Relaxed structures from a DFT study of cyclo[C(CH2CH3)(SiH3)CHCHCHCH] adsorbed on Ni/Si-terminated NiSi(111)

They can include metastable forms and reference structures, such as a clean host or a free molecule. Learned potentials proposed many of the starting structures, and made any amorphous part.

A slab (C7H12Ni42Si49), relaxed in rev-vdW-DF2 with the first 51 atoms held:
110
Lattice="12.2077 0 0 -3.6401 9.4845 0 0 0 27.5" pbc="T T F"
Si 10.925 0.632 6
Si 5.643 3.794 6
Si 0.36 6.955 6
Ni 10.224 2.833 6.214
Ni 4.942 5.995 6.214
Ni -0.341 9.156 6.214
Si 5.426 0.475 6.349
Si 0.144 3.637 6.349
Si 7.069 6.798 6.349
Si 1.746 1.488 6.425
Si 8.671 4.65 6.425
Si 3.389 7.811 6.425
Ni 3.874 2.291 6.56
Ni -1.409 5.453 6.56
Ni 5.516 8.614 6.56
Si 8.455 1.331 6.774
Si 3.172 4.492 6.774
Si -2.11 7.654 6.774
Ni 6.365 2.25 7.511
Ni 1.083 5.412 7.511
Ni 8.008 8.573 7.511
Ni -0.119 1.743 7.78
Ni 6.806 4.905 7.78
Ni 1.523 8.066 7.78
Si 9.998 2.662 8.517
Si 4.716 5.824 8.517
Si -0.567 8.985 8.517
Ni 2.372 1.702 8.731
Ni 9.297 4.863 8.731
Ni 4.015 8.025 8.731
Si 6.102 0.357 8.942
Si 4.499 2.505 8.866
Si 0.82 3.518 8.942
Si -0.783 5.667 8.866
Si 7.745 6.68 8.942
Si 6.142 8.828 8.866
Ni 8.229 1.16 9.077
Ni 2.947 4.321 9.077
Ni -2.336 7.483 9.077
Si 0.603 0.2 9.291
Si 7.528 3.361 9.291
Si 2.246 6.522 9.291
Ni 10.721 1.119 10.028
Ni 5.438 4.28 10.028
Ni 0.156 7.441 10.028
Ni 4.236 0.612 10.296
Ni -1.046 3.773 10.296
Ni 5.879 6.934 10.296
Si 2.147 1.531 11.033
Si 9.072 4.692 11.033
Si 3.789 7.854 11.033
Ni 6.724 0.559 11.227
Ni 1.449 3.732 11.222
Ni 8.359 6.893 11.235
Si 8.861 1.35 11.413
Si 5.168 2.373 11.434
Si 3.571 4.541 11.409
Si -1.705 7.661 11.415
Si -0.094 5.528 11.504
Si 6.817 8.703 11.469
Ni 0.382 0.011 11.577
Ni 7.313 3.17 11.563
Ni 2.04 6.352 11.592
Si -0.296 2.236 11.792
Si 6.627 5.389 11.795
Si 1.3 8.554 11.773
Ni 9.791 3.137 12.532
Ni -0.825 9.461 12.543
Ni 4.436 6.292 12.664
Ni 3.301 2.608 12.825
Ni 4.919 8.94 12.829
Ni -1.993 5.776 12.854
Si 6.518 0.227 13.591
Ni 5.767 2.471 13.631
Si 1.304 3.473 13.632
Si 8.164 6.62 13.62
Ni 0.522 5.727 13.723
Ni 7.355 8.855 13.693
Si 0.917 0.067 13.944
Si 7.894 3.173 13.908
Ni 1.044 8.258 13.95
Si 9.51 1.229 14.011
Ni -0.5 1.883 13.979
Si 4.305 4.309 13.98
Ni 6.482 4.991 14.014
Si -1.107 7.556 14.037
Si 2.64 6.678 14.15
Si 4.175 0.964 14.215
Si -1.028 4.104 14.205
Si 5.788 7.291 14.29
C 4.028 4.875 15.774
H 3.838 8.983 15.788
C 5.509 5.288 15.858
C 3.199 6.16 15.97
C 5.504 6.791 16.132
H 3.752 4.04 16.439
H 6.134 4.661 16.503
H 2.239 5.965 16.477
H 6.379 7.133 16.71
C 4.137 7.095 16.782
C 3.786 8.589 16.82
H 1.611 8.401 16.877
H 5.857 0.517 17.336
C 2.42 8.922 17.414
H 4.576 9.125 17.375
H 2.35 8.647 18.478
Si 4.207 6.447 18.595
H 4.972 5.168 18.681
H 2.835 6.202 19.134
H 4.897 7.469 19.441

A slab (C7H12Ni42Si49), relaxed in rev-vdW-DF2 with the first 51 atoms held:
110
Lattice="12.2077 0 0 -3.6401 9.4845 0 0 0 27.5" pbc="T T F"
Si 10.925 0.632 6
Si 5.643 3.794 6
Si 0.36 6.955 6
Ni 10.224 2.833 6.214
Ni 4.942 5.995 6.214
Ni -0.341 9.156 6.214
Si 5.426 0.475 6.349
Si 0.144 3.637 6.349
Si 7.069 6.798 6.349
Si 1.746 1.488 6.425
Si 8.671 4.65 6.425
Si 3.389 7.811 6.425
Ni 3.874 2.291 6.56
Ni -1.409 5.453 6.56
Ni 5.516 8.614 6.56
Si 8.455 1.331 6.774
Si 3.172 4.492 6.774
Si -2.11 7.654 6.774
Ni 6.365 2.25 7.511
Ni 1.083 5.412 7.511
Ni 8.008 8.573 7.511
Ni -0.119 1.743 7.78
Ni 6.806 4.905 7.78
Ni 1.523 8.066 7.78
Si 9.998 2.662 8.517
Si 4.716 5.824 8.517
Si -0.567 8.985 8.517
Ni 2.372 1.702 8.731
Ni 9.297 4.863 8.731
Ni 4.015 8.025 8.731
Si 6.102 0.357 8.942
Si 4.499 2.505 8.866
Si 0.82 3.518 8.942
Si -0.783 5.667 8.866
Si 7.745 6.68 8.942
Si 6.142 8.828 8.866
Ni 8.229 1.16 9.077
Ni 2.947 4.321 9.077
Ni -2.336 7.483 9.077
Si 0.603 0.2 9.291
Si 7.528 3.361 9.291
Si 2.246 6.522 9.291
Ni 10.721 1.119 10.028
Ni 5.438 4.28 10.028
Ni 0.156 7.441 10.028
Ni 4.236 0.612 10.296
Ni -1.046 3.773 10.296
Ni 5.879 6.934 10.296
Si 2.147 1.531 11.033
Si 9.072 4.692 11.033
Si 3.789 7.854 11.033
Ni 6.729 0.566 11.194
Ni 1.441 3.742 11.223
Ni 8.33 6.894 11.311
Si 6.808 8.722 11.342
Si 8.855 1.391 11.407
Si 3.593 4.545 11.434
Si -1.711 7.642 11.414
Si 5.171 2.371 11.5
Ni 7.297 3.173 11.549
Si -0.121 5.543 11.486
Ni 0.411 0.021 11.567
Ni 2.016 6.344 11.6
Si -0.305 2.23 11.828
Si 6.562 5.374 11.831
Si 1.338 8.56 11.788
Ni -0.769 9.447 12.506
Ni 4.465 6.349 12.648
Ni 9.682 3.096 12.705
Ni 4.948 8.96 12.717
Ni 3.286 2.622 12.844
Ni -2.031 5.775 12.864
Ni 7.446 8.787 13.471
Si 6.566 0.301 13.569
Si 1.306 3.547 13.597
Ni 5.723 2.563 13.745
Si 8.117 6.56 13.695
Ni 0.41 5.697 13.751
Si 7.779 3.479 13.874
Si -2.661 9.33 13.916
Si 4.163 4.423 14.039
Si 2.546 6.417 13.981
Si -1.045 7.546 14.036
Ni 1.134 8.212 13.978
Si 9.6 1.009 14.104
Ni -0.41 1.851 14.11
Ni 6.298 5.181 14.063
Si 4.182 0.925 14.222
Si -1.119 4.082 14.209
Si 5.752 7.522 14.35
H 0.935 1.179 14.854
C 8.956 0.55 15.891
H 10.532 3.953 15.884
H 7.904 0.86 15.978
C 5.462 8.475 16.067
Si 11.138 2.409 16.172
H 4.555 8.023 16.517
C 9.838 1.224 16.982
H 7.417 2.756 17.018
C 6.638 8.367 16.986
H -0.08 2.87 17.204
H 7.079 7.406 17.264
H 8.739 3.873 17.409
C 10.701 0.071 17.452
C 8.153 3.022 17.792
H 11.528 0.203 18.155
C 9.049 1.841 18.158
H 8.437 1.032 18.598
H 7.595 3.372 18.673
H 9.764 2.143 18.942

A slab (C7H12Ni42Si49), relaxed in rev-vdW-DF2 with the first 51 atoms held:
110
Lattice="12.2077 0 0 -3.6401 9.4845 0 0 0 27.5" pbc="T T F"
Si 10.925 0.632 6
Si 5.643 3.794 6
Si 0.36 6.955 6
Ni 10.224 2.833 6.214
Ni 4.942 5.995 6.214
Ni -0.341 9.156 6.214
Si 5.426 0.475 6.349
Si 0.144 3.637 6.349
Si 7.069 6.798 6.349
Si 1.746 1.488 6.425
Si 8.671 4.65 6.425
Si 3.389 7.811 6.425
Ni 3.874 2.291 6.56
Ni -1.409 5.453 6.56
Ni 5.516 8.614 6.56
Si 8.455 1.331 6.774
Si 3.172 4.492 6.774
Si -2.11 7.654 6.774
Ni 6.365 2.25 7.511
Ni 1.083 5.412 7.511
Ni 8.008 8.573 7.511
Ni -0.119 1.743 7.78
Ni 6.806 4.905 7.78
Ni 1.523 8.066 7.78
Si 9.998 2.662 8.517
Si 4.716 5.824 8.517
Si -0.567 8.985 8.517
Ni 2.372 1.702 8.731
Ni 9.297 4.863 8.731
Ni 4.015 8.025 8.731
Si 6.102 0.357 8.942
Si 4.499 2.505 8.866
Si 0.82 3.518 8.942
Si -0.783 5.667 8.866
Si 7.745 6.68 8.942
Si 6.142 8.828 8.866
Ni 8.229 1.16 9.077
Ni 2.947 4.321 9.077
Ni -2.336 7.483 9.077
Si 0.603 0.2 9.291
Si 7.528 3.361 9.291
Si 2.246 6.522 9.291
Ni 10.721 1.119 10.028
Ni 5.438 4.28 10.028
Ni 0.156 7.441 10.028
Ni 4.236 0.612 10.296
Ni -1.046 3.773 10.296
Ni 5.879 6.934 10.296
Si 2.147 1.531 11.033
Si 9.072 4.692 11.033
Si 3.789 7.854 11.033
Ni 6.735 0.556 11.229
Ni 1.44 3.734 11.234
Ni 8.353 6.887 11.251
Si 8.873 1.352 11.422
Si 3.566 4.529 11.388
Si -1.709 7.656 11.418
Si 5.183 2.371 11.456
Si -0.098 5.53 11.52
Si 6.813 8.7 11.475
Ni 0.379 0.012 11.585
Ni 7.322 3.163 11.564
Ni 2.039 6.353 11.591
Si -0.305 2.236 11.795
Si 6.613 5.381 11.774
Si 1.311 8.559 11.773
Ni -0.819 9.454 12.533
Ni 9.787 3.149 12.558
Ni 4.445 6.293 12.628
Ni 3.295 2.574 12.813
Ni 4.919 8.931 12.84
Ni -1.991 5.777 12.879
Si 6.535 0.251 13.616
Si 1.333 3.518 13.641
Si 8.154 6.625 13.637
Ni 5.758 2.49 13.672
Ni 7.348 8.844 13.705
Ni 0.53 5.74 13.755
Si 0.923 0.044 13.943
Si 7.876 3.186 13.932
Si 4.259 4.305 13.891
Ni 1.066 8.243 13.937
Si 9.529 1.231 14.014
Ni -0.471 1.889 13.989
Ni 6.433 5.008 13.955
Si 2.671 6.631 14.117
Si -1.095 7.567 14.053
Si 4.178 0.932 14.234
Si -1.02 4.107 14.237
Si 5.751 7.271 14.302
C 3.446 6.783 15.936
C 4.886 7.354 16.065
H 4.857 8.445 16.239
H 7.215 5.693 16.256
H 2.707 7.445 16.426
H 7.689 8.238 16.548
H 2.709 4.734 16.614
C 3.526 5.458 16.622
H 9.002 7.158 17.049
C 7.031 6.253 17.198
C 4.676 5.328 17.313
C 5.527 6.563 17.256
C 7.967 7.457 17.274
H 4.957 4.455 17.907
H 7.275 5.543 18.008
H 7.962 7.918 18.273
Si 5.088 7.531 18.862
H 3.607 7.69 18.927
H 5.715 8.888 18.859
H 5.564 6.77 20.057

A slab (C7H12Ni42Si49), relaxed in rev-vdW-DF2 with the first 51 atoms held:
110
Lattice="12.2077 0 0 -3.6401 9.4845 0 0 0 27.5" pbc="T T F"
Si 10.925 0.632 6
Si 5.643 3.794 6
Si 0.36 6.955 6
Ni 10.224 2.833 6.214
Ni 4.942 5.995 6.214
Ni -0.341 9.156 6.214
Si 5.426 0.475 6.349
Si 0.144 3.637 6.349
Si 7.069 6.798 6.349
Si 1.746 1.488 6.425
Si 8.671 4.65 6.425
Si 3.389 7.811 6.425
Ni 3.874 2.291 6.56
Ni -1.409 5.453 6.56
Ni 5.516 8.614 6.56
Si 8.455 1.331 6.774
Si 3.172 4.492 6.774
Si -2.11 7.654 6.774
Ni 6.365 2.25 7.511
Ni 1.083 5.412 7.511
Ni 8.008 8.573 7.511
Ni -0.119 1.743 7.78
Ni 6.806 4.905 7.78
Ni 1.523 8.066 7.78
Si 9.998 2.662 8.517
Si 4.716 5.824 8.517
Si -0.567 8.985 8.517
Ni 2.372 1.702 8.731
Ni 9.297 4.863 8.731
Ni 4.015 8.025 8.731
Si 6.102 0.357 8.942
Si 4.499 2.505 8.866
Si 0.82 3.518 8.942
Si -0.783 5.667 8.866
Si 7.745 6.68 8.942
Si 6.142 8.828 8.866
Ni 8.229 1.16 9.077
Ni 2.947 4.321 9.077
Ni -2.336 7.483 9.077
Si 0.603 0.2 9.291
Si 7.528 3.361 9.291
Si 2.246 6.522 9.291
Ni 10.721 1.119 10.028
Ni 5.438 4.28 10.028
Ni 0.156 7.441 10.028
Ni 4.236 0.612 10.296
Ni -1.046 3.773 10.296
Ni 5.879 6.934 10.296
Si 2.147 1.531 11.033
Si 9.072 4.692 11.033
Si 3.789 7.854 11.033
Ni 6.711 0.564 11.249
Ni 1.453 3.717 11.23
Ni 8.366 6.895 11.234
Si 8.856 1.333 11.417
Si 3.591 4.51 11.423
Si -1.715 7.69 11.389
Si 5.17 2.377 11.477
Si -0.1 5.532 11.455
Si 6.828 8.692 11.519
Ni 0.397 0.03 11.59
Ni 7.303 3.173 11.586
Ni 2.04 6.322 11.563
Si -0.332 2.236 11.772
Si 6.622 5.397 11.795
Si 1.331 8.542 11.774
Ni 9.744 3.131 12.533
Ni 4.507 6.308 12.555
Ni -0.837 9.453 12.628
Ni 3.276 2.605 12.847
Ni -1.987 5.737 12.813
Ni 4.935 8.937 12.877
Si 6.514 0.301 13.631
Si 1.25 3.412 13.616
Si 8.259 6.679 13.641
Ni 5.704 2.518 13.709
Ni 0.474 5.65 13.671
Ni 7.456 8.902 13.753
Ni -0.581 1.922 13.936
Si 7.847 3.202 13.944
Si 2.595 6.336 13.926
Si -1.025 7.467 13.897
Si 4.248 4.39 14.016
Ni 6.455 5.049 13.989
Ni 1.155 8.164 13.955
Si 1.03 0.319 14.11
Si 9.468 1.243 14.053
Si -1.108 4.095 14.233
Si 5.906 7.268 14.235
Si 4.111 0.939 14.303
C 1.794 0.484 15.937
C 3.261 0.98 16.075
H 1.805 8.613 16.17
H 3.278 2.064 16.291
H 1.083 1.194 16.4
H 6.164 1.615 16.524
H -2.717 7.982 16.631
C -1.854 8.65 16.637
H 7.383 0.391 16.933
C 1.699 9.163 17.133
C 3.873 0.122 17.241
C 6.391 0.782 17.209
C -0.709 8.441 17.315
H -0.484 7.551 17.908
H 1.897 8.408 17.915
H 6.472 1.201 18.224
H 4.316 2.404 18.847
Si 3.566 1.112 18.861
H 2.107 1.405 18.958
H 3.996 0.303 20.043

A slab (C7H12Ni42Si49), relaxed in rev-vdW-DF2 with the first 51 atoms held:
110
Lattice="12.2077 0 0 -3.6401 9.4845 0 0 0 27.5" pbc="T T F"
Si 10.925 0.632 6
Si 5.643 3.794 6
Si 0.36 6.955 6
Ni 10.224 2.833 6.214
Ni 4.942 5.995 6.214
Ni -0.341 9.156 6.214
Si 5.426 0.475 6.349
Si 0.144 3.637 6.349
Si 7.069 6.798 6.349
Si 1.746 1.488 6.425
Si 8.671 4.65 6.425
Si 3.389 7.811 6.425
Ni 3.874 2.291 6.56
Ni -1.409 5.453 6.56
Ni 5.516 8.614 6.56
Si 8.455 1.331 6.774
Si 3.172 4.492 6.774
Si -2.11 7.654 6.774
Ni 6.365 2.25 7.511
Ni 1.083 5.412 7.511
Ni 8.008 8.573 7.511
Ni -0.119 1.743 7.78
Ni 6.806 4.905 7.78
Ni 1.523 8.066 7.78
Si 9.998 2.662 8.517
Si 4.716 5.824 8.517
Si -0.567 8.985 8.517
Ni 2.372 1.702 8.731
Ni 9.297 4.863 8.731
Ni 4.015 8.025 8.731
Si 6.102 0.357 8.942
Si 4.499 2.505 8.866
Si 0.82 3.518 8.942
Si -0.783 5.667 8.866
Si 7.745 6.68 8.942
Si 6.142 8.828 8.866
Ni 8.229 1.16 9.077
Ni 2.947 4.321 9.077
Ni -2.336 7.483 9.077
Si 0.603 0.2 9.291
Si 7.528 3.361 9.291
Si 2.246 6.522 9.291
Ni 10.721 1.119 10.028
Ni 5.438 4.28 10.028
Ni 0.156 7.441 10.028
Ni 4.236 0.612 10.296
Ni -1.046 3.773 10.296
Ni 5.879 6.934 10.296
Si 2.147 1.531 11.033
Si 9.072 4.692 11.033
Si 3.789 7.854 11.033
Ni 6.724 0.56 11.232
Ni 1.448 3.726 11.21
Ni 8.357 6.893 11.24
Si 8.861 1.36 11.409
Si 5.162 2.373 11.442
Si 3.568 4.52 11.409
Si -1.703 7.66 11.419
Si -0.09 5.525 11.521
Si 6.816 8.707 11.462
Ni 0.383 0.009 11.576
Ni 7.31 3.167 11.557
Ni 2.041 6.347 11.589
Si -0.303 2.233 11.788
Si 6.629 5.385 11.797
Si 1.304 8.556 11.777
Ni 9.785 3.145 12.539
Ni -0.822 9.465 12.541
Ni 4.432 6.268 12.631
Ni 3.304 2.62 12.844
Ni 4.906 8.952 12.817
Ni -1.987 5.783 12.867
Si 6.525 0.254 13.608
Ni 5.759 2.488 13.634
Si 1.292 3.454 13.592
Si 8.16 6.614 13.63
Ni 0.563 5.736 13.749
Ni 7.357 8.859 13.683
Si 0.921 0.075 13.939
Si 7.879 3.209 13.899
Si 9.501 1.237 14.017
Ni -0.508 1.884 13.974
Ni 6.442 5.014 14.016
Si -1.099 7.568 14.045
Ni 1.054 8.262 13.954
Si 4.252 4.315 14.095
Si 2.717 6.741 14.141
Si 4.176 0.961 14.226
Si -1.029 4.109 14.201
Si 5.771 7.311 14.21
H 1.281 5.31 15.889
C 5.518 5.38 15.862
C 5.075 6.859 15.909
C 4.231 4.574 16.026
C 3.532 6.818 15.985
H 1.979 2.953 16.368
H 4.382 3.569 16.456
H 6.363 5.109 16.508
H 3.103 7.718 16.453
H 5.527 7.43 16.737
C 3.256 5.502 16.755
C 1.783 5.071 16.851
H 0.482 3.371 17.219
C 1.557 3.594 17.159
H 1.259 5.702 17.594
H 2.018 3.293 18.111
Si 3.838 5.757 18.579
H 5.317 5.897 18.714
H 3.183 6.999 19.093
H 3.411 4.603 19.424
